Relaxed structures: Mg on AlP(110)

The contact is strained to fit the semiconductor's face, in one or more orientations, and the learned potential PET-MAD chose the terminations. DFT then relaxed each cell, with the semiconductor's middle held.

A periodic cell with two interfaces (Al45Mg67P53), relaxed in r2SCAN:
165
Lattice="0 5.4719 0 -15.4769 0 0 -3.7461 -0.2059 41.4178" pbc="T T T"
Al -13.542 2.736 0
Al -9.673 2.736 0
Al -5.804 2.736 0
Al -1.935 2.736 0
P -11.608 4.104 0
P -7.738 4.104 0
P -3.869 4.104 0
P 0 4.104 0
Al -15.477 0 1.935
Al -11.608 0 1.935
Al -7.738 0 1.935
Al -3.869 0 1.935
P -13.542 1.368 1.935
P -9.673 1.368 1.935
P -5.804 1.368 1.935
P -1.935 1.368 1.935
Al -13.542 2.736 3.869
Al -9.673 2.736 3.869
Al -5.804 2.736 3.869
Al -1.935 2.736 3.869
P -15.477 4.104 3.869
P -11.608 4.104 3.869
P -7.738 4.104 3.869
P -3.869 4.104 3.869
Al -15.488 -0.019 5.838
Al -11.629 0.007 5.797
Al -7.73 0.009 5.791
Al -3.866 -0.016 5.833
P -13.562 1.368 5.794
P -9.679 1.354 5.772
P -5.794 1.366 5.79
P -1.938 1.36 5.797
Al -13.569 2.724 7.735
Al -5.796 2.731 7.723
Al -1.945 2.707 7.745
Al -9.683 2.77 7.653
P -11.628 4.099 7.718
P -7.737 4.101 7.707
P -15.5 4.094 7.802
P -3.866 4.096 7.792
P -9.688 1.383 9.549
Al -11.627 0.027 9.624
Al -7.738 0.04 9.601
P -13.559 1.335 9.627
P -5.809 1.356 9.624
Al -15.501 0.029 9.747
Al -3.88 0.03 9.731
P -1.953 1.371 9.674
Al -9.659 2.777 11.424
Mg -13.658 2.772 11.606
Mg -5.734 2.855 11.574
Mg -1.985 2.99 11.557
P -7.835 4.306 11.636
P -11.523 4.292 11.67
P -15.474 4.551 11.97
P -3.939 4.574 11.973
Mg -9.604 0.135 13.048
Mg -6.051 0.073 13.313
Mg -2.007 0.294 13.389
Mg -13.327 5.088 13.385
Mg -7.938 2.67 13.704
Mg -11.069 2.814 13.825
P -13.475 2.016 14.101
Mg -15.833 3.022 14.128
Mg -3.747 3.027 14.226
Mg -11.182 0.569 15.958
Mg -7.935 0.591 15.969
Mg -4.651 0.444 16.063
Mg -14.503 0.599 16.118
Mg -6.282 3.326 16.052
Mg -12.836 3.448 16.192
Mg -9.509 3.393 16.213
Mg -1.963 1.649 16.395
Mg -1.727 4.399 16.396
Mg -4.738 2.701 18.598
Mg -12.67 -0.07 18.686
Mg -9.502 -0.083 18.681
Mg -6.375 -0.078 18.704
Mg -11.097 2.634 18.729
Mg -7.911 2.636 18.749
Mg -14.262 2.699 18.753
Mg -15.74 0.061 18.918
Mg -3.294 0.058 18.907
Mg -1.763 2.846 19.143
Mg -6.391 1.775 21.348
Mg -12.611 1.779 21.41
Mg -9.507 1.764 21.388
Mg -14.161 4.535 21.423
Mg -11.057 4.507 21.377
Mg -7.953 4.503 21.364
Mg -4.869 4.512 21.424
Mg -3.331 1.809 21.549
Mg -15.696 1.813 21.558
Mg -17.248 4.579 21.665
Mg -12.598 -0.04 24.04
Mg -6.434 -0.034 24.029
Mg -4.877 2.712 24.047
Mg -9.522 -0.086 24.084
Mg -14.163 2.72 24.058
Mg -11.071 2.699 24.065
Mg -7.955 2.694 24.06
Mg -15.747 0.061 24.211
Mg -3.304 0.053 24.209
Mg -17.254 2.827 24.262
Mg -14.256 4.5 26.602
Mg -4.795 4.488 26.621
Mg -12.675 1.774 26.715
Mg -9.53 1.771 26.697
Mg -6.374 1.768 26.697
Mg -3.313 1.843 26.846
Mg -15.718 1.847 26.871
Mg -11.165 4.474 26.895
Mg -7.902 4.464 26.894
Mg -17.241 4.749 27.609
Mg -9.536 0.08 29.204
Mg -13.354 0.155 29.151
Mg -5.76 0.159 29.151
P -3.61 4.338 29.501
P -15.473 4.313 29.551
Mg -17.284 2.527 29.704
Mg -9.558 2.721 29.801
Mg -13.557 2.816 29.801
Mg -5.511 2.814 29.773
P -7.591 4.133 29.817
P -11.496 4.158 29.824
P -13.449 1.165 31.733
P -5.641 1.17 31.72
Al -15.421 5.299 31.724
Al -3.669 5.305 31.704
P -17.283 1.223 31.799
P -9.543 1.165 31.784
Al -7.593 5.308 31.846
Al -11.494 5.313 31.856
P -3.736 3.917 33.645
Al -17.287 2.547 33.711
Al -13.445 2.54 33.671
Al -5.648 2.538 33.665
Al -9.545 2.557 33.696
P -15.359 3.915 33.66
P -11.497 3.887 33.72
P -7.592 3.888 33.716
P -17.288 1.161 35.63
P -13.424 1.168 35.609
P -9.547 1.162 35.615
P -5.671 1.169 35.606
Al -15.353 5.266 35.606
Al -11.49 5.274 35.629
Al -7.604 5.274 35.627
Al -3.743 5.264 35.601
Al -17.288 2.53 37.549
Al -13.419 2.53 37.549
Al -9.55 2.53 37.549
Al -5.681 2.53 37.549
P -15.354 3.898 37.549
P -11.484 3.898 37.549
P -7.615 3.898 37.549
P -3.746 3.898 37.549
P -17.288 1.162 39.483
P -13.419 1.162 39.483
P -9.55 1.162 39.483
P -5.681 1.162 39.483
Al -15.354 5.266 39.483
Al -11.484 5.266 39.483
Al -7.615 5.266 39.483
Al -3.746 5.266 39.483

A periodic cell with two interfaces (Al43Mg44P50), relaxed in r2SCAN:
137
Lattice="0 5.4719 0 -15.4769 0 0 -3.6495 -1.1551 34.4501" pbc="T T T"
Al -13.542 2.736 0
Al -9.673 2.736 0
Al -5.804 2.736 0
Al -1.935 2.736 0
P -11.608 4.104 0
P -7.738 4.104 0
P -3.869 4.104 0
P 0 4.104 0
Al -15.477 0 1.935
Al -11.608 0 1.935
Al -7.738 0 1.935
Al -3.869 0 1.935
P -13.542 1.368 1.935
P -9.673 1.368 1.935
P -5.804 1.368 1.935
P -1.935 1.368 1.935
Al -13.542 2.736 3.869
Al -9.673 2.736 3.869
Al -5.804 2.736 3.869
Al -1.935 2.736 3.869
P -15.477 4.104 3.869
P -11.608 4.104 3.869
P -7.738 4.104 3.869
P -3.869 4.104 3.869
Al -15.48 -0.003 5.811
Al -11.613 0.01 5.788
Al -7.739 0.005 5.809
Al -3.866 0.009 5.789
P -13.552 1.366 5.804
P -9.674 1.375 5.8
P -5.804 1.376 5.801
P -1.93 1.368 5.81
Al -13.566 2.716 7.746
Al -9.674 2.764 7.721
Al -5.81 2.765 7.723
P -11.637 4.092 7.699
P -3.843 4.09 7.703
Al -1.912 2.717 7.753
P -15.478 4.093 7.761
P -7.742 4.14 7.771
Al -11.634 0.014 9.58
Al -3.846 0.01 9.584
P -9.724 1.422 9.638
P -5.756 1.419 9.64
Al -7.745 0.109 9.682
P -13.62 1.376 9.705
P -1.857 1.376 9.722
Al -15.475 -0.172 9.8
Mg -15.46 2.395 11.41
Mg -9.547 2.958 11.629
Mg -5.954 2.968 11.614
P -11.698 4.448 11.664
P -3.786 4.456 11.677
Mg -12.328 1.948 11.892
Mg -3.183 1.947 11.883
P -7.75 4.657 11.863
Mg -13.954 4.857 12.728
Mg -1.515 4.856 12.726
Mg -9.862 0.133 13.044
Mg -5.647 0.125 13.04
Mg -13.951 2.207 14.499
Mg -1.577 2.212 14.518
Mg -7.769 2.422 14.61
Mg -4.737 2.498 14.627
Mg -10.785 2.495 14.673
Mg -15.478 -0.503 15.514
Mg -12.316 -0.363 15.541
Mg -3.13 -0.369 15.585
Mg -9.238 -0.396 15.927
Mg -6.175 -0.428 15.921
Mg -15.557 2.324 17.262
Mg -3.237 2.3 17.34
Mg -12.403 2.275 17.442
Mg -6.325 2.261 17.54
Mg -9.33 2.306 17.61
Mg -13.968 -0.527 18.333
Mg -10.854 -0.466 18.518
Mg -4.559 4.827 18.55
Mg -7.722 -0.525 18.635
Mg -17.042 -0.02 18.664
Mg -4.738 1.944 20.133
Mg -14.321 2.165 20.102
Mg -17.351 2.825 20.144
Mg -11.02 2.147 20.327
Mg -7.815 2.062 20.4
Mg -12.53 -0.42 21.085
Mg -5.941 -0.69 21.284
Mg -9.397 -0.685 21.377
Mg -15.45 -0.455 21.463
Mg -2.951 0.156 21.854
P -3.447 3.058 22.252
P -11.414 3.449 22.676
P -7.561 3.473 22.7
Mg -5.632 1.937 23.036
Mg -9.484 1.924 23.068
Mg -13.554 2.224 23.083
Mg -16.557 2.39 23.094
P -17.076 0.322 24.485
P -13.309 0.33 24.748
Mg -3.613 4.282 24.697
P -5.606 0.264 24.793
Al -15.181 4.399 24.758
Al -11.39 4.472 24.832
P -9.463 0.286 24.885
Al -7.526 4.462 24.871
Al -17.185 1.533 26.622
Al -13.343 1.611 26.729
Al -5.565 1.57 26.732
P -3.618 2.876 26.723
P -15.279 2.974 26.677
P -11.413 2.994 26.7
P -7.5 2.972 26.722
Al -9.458 1.65 26.779
P -17.183 0.211 28.612
P -13.338 0.222 28.649
Al -15.27 4.314 28.64
Al -3.63 4.286 28.614
P -9.455 0.223 28.667
P -5.569 0.198 28.664
Al -11.397 4.34 28.651
Al -7.509 4.331 28.653
Al -17.192 1.581 30.581
Al -13.323 1.581 30.581
Al -9.453 1.581 30.581
Al -5.584 1.581 30.581
P -15.257 2.949 30.581
P -11.388 2.949 30.581
P -7.519 2.949 30.581
P -3.65 2.949 30.581
P -17.192 0.213 32.516
P -13.323 0.213 32.516
P -9.453 0.213 32.516
P -5.584 0.213 32.516
Al -15.257 4.317 32.516
Al -11.388 4.317 32.516
Al -7.519 4.317 32.516
Al -3.65 4.317 32.516

A periodic cell with two interfaces (Al58Mg70P66), relaxed in r2SCAN:
194
Lattice="-7.7385 5.4719 0 -3.8692 -10.9438 0 2.7363 -4.2964 39.2522" pbc="T T T"
Al -5.804 -8.208 0
P -7.738 -6.84 0
P -3.869 -6.84 0
Al -9.673 -2.736 0
Al -5.804 -2.736 0
Al -1.935 -2.736 0
P -7.738 -1.368 0
P -3.869 -1.368 0
Al -5.804 2.736 0
P -7.738 4.104 0
Al -3.869 -10.944 1.935
P -5.804 -9.576 1.935
Al -7.738 -5.472 1.935
Al -3.869 -5.472 1.935
P -9.673 -4.104 1.935
P -5.804 -4.104 1.935
P -1.935 -4.104 1.935
Al -7.738 0 1.935
Al -3.869 0 1.935
P -5.804 1.368 1.935
Al -5.804 -8.208 3.869
P -7.738 -6.84 3.869
P -3.869 -6.84 3.869
Al -9.673 -2.736 3.869
Al -5.804 -2.736 3.869
Al -1.935 -2.736 3.869
P -7.738 -1.368 3.869
P -3.869 -1.368 3.869
Al -5.804 2.736 3.869
P -7.738 4.104 3.869
Al -3.872 -10.958 5.833
P -5.811 -9.593 5.787
Al -7.743 -5.477 5.805
Al -3.86 -5.462 5.794
P -9.675 -4.114 5.795
P -5.804 -4.11 5.786
P -1.929 -4.09 5.805
Al -7.739 -0.004 5.819
Al -3.886 -0.005 5.824
P -5.815 1.375 5.812
Al -5.817 -8.195 7.688
P -7.768 -6.857 7.734
P -3.862 -6.866 7.7
Al -9.657 -2.737 7.714
Al -5.791 -2.747 7.713
Al -1.941 -2.719 7.743
P -7.727 -1.376 7.769
P -3.879 -1.349 7.792
P -0.009 -1.336 7.819
Al -5.842 2.721 7.77
P -5.818 -9.561 9.605
Al -7.736 -5.465 9.641
Al -3.834 -5.487 9.605
P -5.783 -4.171 9.596
P -1.959 -4.093 9.645
P -9.647 -4.068 9.666
Al -7.776 0.046 9.683
Al -3.918 0.07 9.723
P -5.853 1.394 9.719
Al -3.864 -10.898 9.789
Mg -5.82 -2.436 11.325
Al -5.83 -8.22 11.519
P -3.845 -6.825 11.613
Mg -1.904 -2.537 11.574
Al -1.874 -8.267 11.671
P -7.641 -6.63 11.716
P -7.923 -1.045 11.837
Mg -5.91 2.839 11.773
P -3.903 -0.906 11.917
P 0.001 -0.9 11.979
Mg -5.679 -5.217 12.74
Mg -2.189 -5.464 13.331
Mg -9.583 -5.263 13.326
Mg -1.978 0.162 13.339
Mg -5.927 -0.275 13.483
Mg -4.068 -8.352 13.807
Mg -7.567 -2.895 13.795
Mg -3.934 -2.814 13.78
Mg -7.323 -7.952 13.907
P -5.876 2.138 14.304
Mg -0.592 -2.662 14.614
Mg -5.904 -5.732 15.994
Mg -3.676 -10.658 16.113
Mg -8.149 -0.731 16.105
Mg -2.972 -4.324 16.206
Mg -5.639 -2.485 16.214
Mg -2.675 -1.106 16.204
Mg -9.001 -7.081 16.256
Mg -8.554 -4.01 16.295
Mg -5.186 0.705 16.323
Mg -6.085 -8.905 16.377
Mg -3.204 -7.42 16.37
Mg -1.076 -4.416 18.606
Mg -6.594 -4.037 18.714
Mg -0.782 -1.282 18.675
Mg -6.273 -0.797 18.738
Mg -1.836 -10.902 18.838
Mg -1.423 -7.664 18.769
Mg -6.949 -7.187 18.762
Mg -4.044 -5.809 18.764
Mg -3.674 -2.612 18.77
Mg -3.362 0.537 18.822
Mg -5.93 2.366 18.846
Mg -4.34 -9.041 18.874
Mg -0.355 -6.151 21.201
Mg -0.037 -2.877 21.246
Mg -3.323 -7.514 21.34
Mg -5.852 -5.737 21.34
Mg -2.956 -4.319 21.295
Mg -8.473 -3.892 21.264
Mg -5.511 -2.464 21.291
Mg -6.243 -8.875 21.39
Mg -8.752 -7.015 21.447
Mg -2.607 -1.129 21.383
Mg -5.273 0.718 21.38
Mg -3.632 -10.747 21.514
Mg -0.937 -4.446 23.564
Mg -6.596 -4.004 23.634
Mg -1.497 -7.564 23.686
Mg -3.653 -2.629 23.941
Mg -6.302 -0.894 23.938
Mg -3.474 0.543 23.87
Mg -4.418 -8.995 23.968
Mg -4.038 -5.758 24.016
Mg -5.922 2.552 23.98
Mg -6.932 -7.142 24.114
Mg -1.768 -10.724 24.159
Mg -0.868 -1.246 24.68
P -4.992 -7.333 25.969
Mg -0.312 -8.684 26.08
Mg -2.216 -4.087 26.094
Mg 0.764 -4.361 26.329
Mg -5.191 -3.795 26.404
Mg -6.75 -9.3 26.772
Mg -3.293 -9.265 26.888
P -1.077 -10.674 27.433
Mg -2.899 -12.393 27.479
P -4.998 -10.984 27.507
Mg -3.126 -1.543 27.473
P -5.017 0.093 27.547
P -1.055 -5.681 27.665
Al -6.714 -1.523 27.797
Mg -6.593 -6.312 27.87
Mg -3.527 -6.332 27.924
P -6.926 -8.349 29.46
P -3.138 -8.336 29.518
P 0.81 -2.9 29.549
Al -5.026 -9.788 29.587
Al -1.149 -9.641 29.555
Al -4.997 -4.318 29.584
Al -1.085 -4.3 29.611
P -3.049 -2.978 29.555
Al -5.013 1.231 29.612
P -6.896 -2.879 29.712
Al -3.063 -12.494 31.476
P -5.013 -11.15 31.512
P -1.133 -11.104 31.453
Al -6.944 -7.03 31.467
Al -3.079 -7.032 31.516
P -5.012 -5.671 31.538
P -1.133 -5.671 31.542
Al -3.064 -1.601 31.481
P -4.961 -0.174 31.523
Al 0.831 -6.982 31.606
Al -5.012 -9.771 33.437
Al -1.131 -9.78 33.428
P -6.937 -8.382 33.428
P -3.068 -8.411 33.444
P 0.809 -2.913 33.436
Al -4.996 -4.294 33.457
Al -1.13 -4.285 33.454
P -6.933 -2.939 33.482
P -3.067 -2.925 33.453
Al -4.993 1.187 33.451
Al -3.068 -12.504 35.383
P -5.002 -11.136 35.383
P -1.133 -11.136 35.383
Al -6.937 -7.032 35.383
Al -3.068 -7.032 35.383
Al 0.802 -7.032 35.383
P -5.002 -5.664 35.383
P -1.133 -5.664 35.383
Al -3.068 -1.56 35.383
P -5.002 -0.192 35.383
Al -5.002 -9.768 37.318
Al -1.133 -9.768 37.318
P -6.937 -8.4 37.318
P -3.068 -8.4 37.318
P 0.802 -8.4 37.318
Al -5.002 -4.296 37.318
Al -1.133 -4.296 37.318
P -3.068 -2.928 37.318
P 0.802 -2.928 37.318
Al -5.002 1.176 37.318

A periodic cell with two interfaces (Al60Mg83P67), relaxed in r2SCAN:
210
Lattice="0 5.4719 0 -19.3461 0 0 9.7363 -2.731 42.7844" pbc="T T T"
Al -17.412 2.736 0
Al -13.542 2.736 0
Al -9.673 2.736 0
Al -5.804 2.736 0
Al -1.935 2.736 0
P -15.477 4.104 0
P -11.608 4.104 0
P -7.738 4.104 0
P -3.869 4.104 0
P 0 4.104 0
Al -15.477 0 1.935
Al -11.608 0 1.935
Al -7.738 0 1.935
Al -3.869 0 1.935
Al 0 0 1.935
P -17.412 1.368 1.935
P -13.542 1.368 1.935
P -9.673 1.368 1.935
P -5.804 1.368 1.935
P -1.935 1.368 1.935
Al -17.411 2.736 3.869
Al -13.542 2.736 3.869
Al -9.673 2.736 3.869
Al -5.804 2.736 3.869
Al -1.935 2.736 3.869
P -15.477 4.104 3.869
P -11.608 4.104 3.869
P -7.738 4.104 3.869
P -3.869 4.104 3.869
P 0 4.104 3.869
Al -15.486 -0.003 5.806
Al -11.606 -0.013 5.82
Al -7.732 -0.003 5.814
Al -3.866 -0.001 5.824
Al -0.022 -0.002 5.82
P -13.547 1.349 5.771
P -17.424 1.357 5.792
P -9.67 1.355 5.775
P -5.801 1.37 5.806
P -1.942 1.384 5.813
Al -13.555 2.71 7.694
Al -9.659 2.718 7.7
Al -17.435 2.753 7.697
Al -5.798 2.761 7.729
P -15.493 4.091 7.739
P -11.612 4.061 7.748
Al -1.953 2.732 7.774
P -7.732 4.114 7.764
P -3.877 4.129 7.783
P -0.014 4.113 7.774
P -13.555 1.301 9.564
P -9.679 1.301 9.563
P 1.915 1.407 9.634
Al -15.508 0.023 9.651
Al -11.616 -0.009 9.667
Al -3.908 0.04 9.737
Al -0.015 0.024 9.714
Al -7.698 0.055 9.687
P -1.95 1.342 9.676
P -5.802 1.479 9.704
Mg -13.531 2.849 11.445
Mg -9.684 2.904 11.393
Al 1.93 2.793 11.544
Al -5.783 2.822 11.718
Mg -2.024 2.771 11.677
P -15.578 4.341 11.755
P -7.659 4.388 11.797
P -3.976 4.401 11.83
P 0.065 4.356 11.821
P -11.631 4.471 11.874
Mg 2.001 0.14 13.233
Mg -5.803 0.299 13.16
Mg -13.587 0.054 13.314
Mg -9.641 0.059 13.271
Mg -2.043 -0.376 13.467
Mg -11.556 2.584 13.733
Mg -7.843 2.628 13.748
Mg -15.434 2.636 13.777
Mg 0.507 2.779 13.933
P -1.946 2.121 14.194
Mg -3.678 1.186 15.947
Mg -13.353 1.682 16.035
Mg -5.264 4.066 15.986
Mg -11.688 -1.018 16.133
Mg -9.973 1.602 16.059
Mg -0.534 1.133 16.202
Mg -6.762 1.372 16.175
Mg 2.686 1.531 16.209
Mg -8.461 4.296 16.177
Mg -14.916 4.429 16.173
Mg -2.03 3.882 16.281
Mg 1.276 4.25 16.301
Mg -3.631 -0.484 18.723
Mg -5.172 2.286 18.664
Mg -14.915 2.381 18.734
Mg -11.682 2.398 18.7
Mg -0.458 -0.504 18.848
Mg -6.815 -0.427 18.762
Mg 2.819 -0.379 18.831
Mg -13.285 -0.316 18.78
Mg -10.079 -0.329 18.775
Mg -2.056 2.203 18.807
Mg -8.45 2.345 18.75
Mg 1.132 2.281 18.801
Mg -5.245 -1.333 21.35
Mg -13.307 1.516 21.345
Mg -10.097 1.504 21.331
Mg -6.849 1.454 21.318
Mg -2.034 -1.353 21.426
Mg 1.182 -1.292 21.428
Mg -11.694 -1.217 21.385
Mg -8.48 -1.248 21.357
Mg 4.444 -1.234 21.4
Mg -3.646 1.377 21.359
Mg -0.416 1.399 21.416
Mg 2.818 1.485 21.376
Mg -6.802 -0.445 23.946
Mg -5.218 2.249 23.911
Mg -8.475 2.359 23.926
Mg -3.611 -0.525 24.026
Mg -10.095 -0.353 23.999
Mg 2.795 -0.399 23.989
Mg -13.324 -0.338 24.027
Mg 1.154 2.298 23.988
Mg -11.72 2.419 23.956
Mg 4.422 2.401 23.957
Mg -0.491 -0.456 24.089
Mg -2.032 2.263 24.065
Mg -8.361 -1.187 26.533
Mg -3.629 1.166 26.546
Mg -6.913 1.523 26.488
Mg -5.1 -1.588 26.611
Mg 1.09 -1.386 26.569
Mg 2.809 1.542 26.57
Mg -10.091 1.699 26.588
Mg 6.023 1.709 26.612
Mg -11.677 -1.051 26.712
Mg 4.305 -1.15 26.676
Mg -0.406 1.316 26.798
Mg -2.001 -1.53 26.937
P -3.745 -0.613 28.836
Mg -6.248 -0.018 28.846
Mg 5.831 -0.151 29.021
Mg -9.632 -0.118 28.982
Mg 2.092 -0.094 28.995
Mg -3.7 2.35 29.326
Mg -11.483 2.786 29.446
Mg -7.74 2.81 29.436
Mg 3.883 2.8 29.483
Mg 0.04 2.989 29.557
P 5.892 1.726 30.892
P -9.451 1.591 31.022
P 1.866 1.631 30.982
Al 0.028 0.01 31.052
Al -3.739 0.085 31.137
P -5.703 1.502 31.065
P -1.846 1.544 31.054
Al -7.651 -0.004 31.229
Mg -11.531 0.108 31.312
Mg 3.927 0.154 31.351
P -3.781 -1.325 33.04
P 0.065 -1.275 33.09
Al -9.576 2.744 33.125
Al 5.878 2.724 33.097
Al -5.716 2.773 33.077
Al -1.832 2.781 33.066
Al 1.961 2.774 33.088
P -11.524 -1.437 33.203
P 3.937 -1.437 33.201
P -7.651 -1.343 33.161
Al -3.785 0.031 35.006
P 5.873 1.326 35.024
P -9.594 1.353 35.044
P -5.717 1.403 35.02
P -1.865 1.414 35.017
P 1.995 1.374 35.02
Al -7.645 0.027 35.083
Al 0.058 0.03 35.051
Al 3.924 -0.025 35.072
Al 7.814 -0.032 35.08
P -7.661 -1.368 36.99
P 0.063 -1.357 36.977
P 3.932 -1.378 37.005
P 7.806 -1.384 37.01
P -3.797 -1.34 36.955
Al -9.601 2.736 36.977
Al -5.719 2.749 36.977
Al -1.871 2.75 36.976
Al 1.995 2.736 36.968
Al 5.866 2.72 36.96
Al -7.675 0.005 38.915
Al -3.806 0.005 38.915
Al 0.063 0.005 38.915
Al 3.933 0.005 38.915
Al 7.802 0.005 38.915
P -9.61 1.373 38.915
P -5.741 1.373 38.915
P -1.871 1.373 38.915
P 1.998 1.373 38.915
P 5.867 1.373 38.915
P -7.675 -1.363 40.85
P -3.806 -1.363 40.85
P 0.063 -1.363 40.85
P 3.933 -1.363 40.85
P 7.802 -1.363 40.85
Al -9.61 2.741 40.85
Al -5.741 2.741 40.85
Al -1.871 2.741 40.85
Al 1.998 2.741 40.85
Al 5.867 2.741 40.85
